Relaxed structures from a DFT study of the aqueous equilibrium [Pd(C3H4N2)(H2O)3]²⁺ ⇌ [Pd(C3H4N2)(OH)(H2O)2]⁺ + H⁺; ligand, in any protonation state: pyrazole

They can include metastable forms and fragments. Learned potentials proposed many of the starting structures.

A dissolved species (3 C, 10 H, 2 N, 3 O and 1 Pd atoms, charge +2, singlet), relaxed in B3LYP-D4 in a continuum of water:
19
pbc="F F F"
Pd -0.017 -0.786 0.862
C 0.367 2.263 -1.872
C -0.616 1.561 -2.562
C -0.898 0.441 -1.767
N -0.128 0.472 -0.668
N 0.632 1.579 -0.744
H 0.893 3.189 -2.096
H -1.071 1.824 -3.513
H -1.605 -0.37 -1.924
O -0.926 -2.241 -0.259
O 0.057 -2.126 2.439
O 0.879 0.699 1.955
H 1.285 1.807 0.006
H -0.387 -2.53 -1.019
H -1.097 -3.045 0.266
H -0.108 -1.711 3.305
H 0.923 -2.566 2.518
H 1.573 0.361 2.552
H 0.246 1.178 2.522

A dissolved species (3 C, 10 H, 2 N, 3 O and 1 Pd atoms, charge +2, singlet), relaxed in B3LYP-D4 in a continuum of water:
19
pbc="F F F"
Pd 0.992 -0.092 0.609
C -2.849 0.16 -0.842
C -2.21 0.251 -2.075
C -0.839 0.178 -1.788
N -0.669 0.053 -0.463
N -1.892 0.043 0.098
H -3.901 0.17 -0.565
H -2.673 0.353 -3.052
H 0.019 0.208 -2.455
O -0.109 -0.969 2.101
O 2.688 -0.24 1.786
O 2.046 0.788 -0.911
H -0.178 -1.937 1.998
H 3.34 0.467 1.623
H 1.778 1.713 -1.07
H -1.996 -0.06 1.107
H 3.169 -1.078 1.652
H 3.006 0.814 -0.738
H 0.279 -0.821 2.983

A dissolved species with 12 outer waters (3 C, 34 H, 2 N, 15 O and 1 Pd atoms, charge +2, singlet), relaxed in B3LYP-D4 in a continuum of water:
55
pbc="F F F"
Pd -0.059 0.704 -0.992
C 1.493 3.483 -3.608
C 0.94 2.664 -4.588
C 0.317 1.619 -3.886
N 0.487 1.802 -2.569
N 1.199 2.931 -2.416
H 2.064 4.406 -3.67
H 0.979 2.803 -5.665
H -0.234 0.759 -4.257
O -0.87 -0.678 -2.274
O -0.609 -0.437 0.619
O 0.905 2.057 0.191
H 1.436 3.241 -1.472
H -0.07 -1.165 -2.629
H -1.393 -1.365 -1.766
H -1.116 0.022 1.368
H 0.161 -0.937 1.012
H 1.684 1.571 0.564
H 0.358 2.366 0.994
O 3.236 -0.104 -1.753
H 3.034 0.118 -0.82
H 3.238 0.748 -2.215
O -1.992 -2.439 -0.631
H -2.966 -2.448 -0.487
H -1.641 -1.822 0.048
O -0.344 2.788 2.333
H -1.09 2.153 2.416
H 0.345 2.414 2.928
O -4.69 -2.215 -0.02
H -5.208 -1.79 -0.723
H -5.172 -3.034 0.182
O -4.421 -0.608 2.275
H -5.178 -0.004 2.295
H -4.54 -1.142 1.456
O 1.659 1.315 3.579
H 2.349 1.629 4.183
H 2.128 1.007 2.773
O 0.717 -3.518 -0.748
H 1.019 -3.014 -1.537
H -0.25 -3.38 -0.736
O 1.456 -1.952 1.318
H 1.266 -2.602 0.585
H 1.434 -2.453 2.147
O 1.444 -1.84 -2.849
H 1.751 -2.114 -3.727
H 2.12 -1.202 -2.497
O -1.983 0.577 2.561
H -2.884 0.172 2.492
H -1.53 0.176 3.345
O -0.346 -0.336 4.544
H -0.096 -1.267 4.441
H 0.438 0.177 4.238
O 2.813 0.373 1.111
H 2.454 -0.545 1.21
H 3.757 0.337 1.328

A dissolved species (3 C, 9 H, 2 N, 3 O and 1 Pd atoms, charge +1, singlet), relaxed in B3LYP-D4 in a continuum of water:
18
pbc="F F F"
Pd -0.926 -0.529 -0.629
C 1.926 0.402 2.169
C 2.51 1.147 1.148
C 1.669 0.971 0.036
N 0.648 0.172 0.376
N 0.815 -0.163 1.664
H 2.217 0.236 3.204
H 3.422 1.737 1.198
H 1.749 1.372 -0.972
O -2.567 -1.316 -1.656
O -1.393 -1.54 0.997
O -0.336 0.481 -2.384
H -0.924 0.3 -3.138
H -3.046 -1.976 -1.123
H -2.314 -1.321 1.214
H -0.326 1.449 -2.288
H 0.105 -0.781 2.075
H -3.228 -0.641 -1.891

A dissolved species (3 C, 9 H, 2 N, 3 O and 1 Pd atoms, charge +1, singlet), relaxed in B3LYP-D4 in a continuum of water:
18
pbc="F F F"
Pd -0.661 0.353 -0.906
C 2.059 -0.002 2.025
C 1.198 -0.964 2.583
C 0.12 -1.025 1.698
N 0.362 -0.148 0.698
N 1.539 0.479 0.886
H 3.021 0.361 2.387
H 1.333 -1.535 3.499
H -0.787 -1.625 1.722
O -2.199 -0.955 -0.449
O 0.853 1.692 -1.235
O -1.737 0.936 -2.614
H -1.914 -1.886 -0.403
H -2.91 -0.929 -1.116
H 1.467 1.438 -0.456
H 1.336 1.512 -2.061
H -1.59 1.869 -2.85
H -1.49 0.427 -3.407

A dissolved species (3 C, 9 H, 2 N, 3 O and 1 Pd atoms, charge +1, singlet), relaxed in B3LYP-D4 in a continuum of water:
18
pbc="F F F"
Pd -0.648 -1.029 0.168
C 1.366 2.503 0.714
C 1.479 2.511 -0.674
C 0.831 1.341 -1.104
N 0.362 0.678 -0.038
N 0.691 1.388 1.051
H 1.711 3.199 1.475
H 1.964 3.262 -1.292
H 0.682 0.952 -2.108
O -1.643 -2.843 0.464
O -0.718 -0.635 2.097
O -0.644 -1.35 -1.917
H -2.121 -2.867 1.312
H -0.487 -1.45 2.572
H 0.248 -1.497 -2.276
H 0.397 1.008 1.958
H -1.163 -2.13 -2.183
H -2.307 -3.042 -0.219

A dissolved species (3 C, 9 H, 2 N, 3 O and 1 Pd atoms, charge +1, singlet), relaxed in B3LYP-D4 in a continuum of water:
18
pbc="F F F"
Pd -0.307 -0.937 0.702
C 0.838 1.713 -0.333
C 0.889 2.418 -1.548
C 0.215 1.617 -2.465
N -0.194 0.517 -1.807
N 0.175 0.563 -0.518
H 1.237 1.97 0.645
H 1.355 3.383 -1.731
H 0.001 1.746 -3.524
O -0.785 -2.571 1.914
O -1.281 -1.73 -0.816
O 0.708 -0.016 2.306
H -0.721 -0.312 -2.107
H -1.565 -3.057 1.591
H -0.99 -2.323 2.833
H -0.985 -2.652 -0.895
H 0.1 0.303 2.996
H 1.311 -0.631 2.759

A dissolved species with 12 outer waters (3 C, 33 H, 2 N, 15 O and 1 Pd atoms, charge +1, singlet), relaxed in B3LYP-D4 in a continuum of water:
54
pbc="F F F"
Pd 1.167 -0.916 0.943
C 3.736 -0.597 4.137
C 4.541 0.12 3.258
C 3.841 0.128 2.039
N 2.69 -0.542 2.184
N 2.639 -0.973 3.453
H 3.861 -0.865 5.184
H 5.505 0.576 3.468
H 4.101 0.574 1.082
O -0.428 -1.269 -0.317
O 0.229 -1.717 2.512
O 2.195 -0.045 -0.629
H 2.272 -0.688 -1.387
H -1.026 -1.99 0.041
H -0.325 -2.447 2.189
H 1.644 0.723 -0.972
H 1.809 -1.506 3.734
H -0.985 -0.428 -0.346
O -0.425 -1.147 -3.158
H -0.369 -1.165 -2.18
H -0.1 -0.26 -3.437
O -1.977 -3.063 0.84
H -2.676 -2.468 1.222
H -2.447 -3.716 0.3
O -1.625 -0.058 3.34
H -1.639 -0.051 4.308
H -0.874 -0.677 3.067
O -1.715 0.967 -0.564
H -2.48 0.877 -1.163
H -1.947 1.457 0.267
O -1.71 2.229 1.806
H -1.669 1.456 2.418
H -0.769 2.486 1.672
O 2.346 -1.741 -2.723
H 2.519 -2.659 -2.463
H 1.414 -1.733 -3.028
O 0.669 1.959 -1.435
H 0.681 1.895 -2.418
H -0.233 1.641 -1.184
O -3.662 -1.248 1.958
H -2.987 -0.772 2.505
H -3.935 -0.605 1.285
O -2.989 0.13 -2.92
H -3.768 -0.398 -3.151
H -2.215 -0.461 -3.058
O 0.346 1.379 -4.083
H 0.938 1.489 -4.843
H -0.529 1.765 -4.348
O -2.2 2.216 -4.546
H -2.402 3.056 -4.105
H -2.597 1.52 -3.969
O 1.004 2.822 1.259
H 1.52 2.104 1.657
H 1.035 2.638 0.298
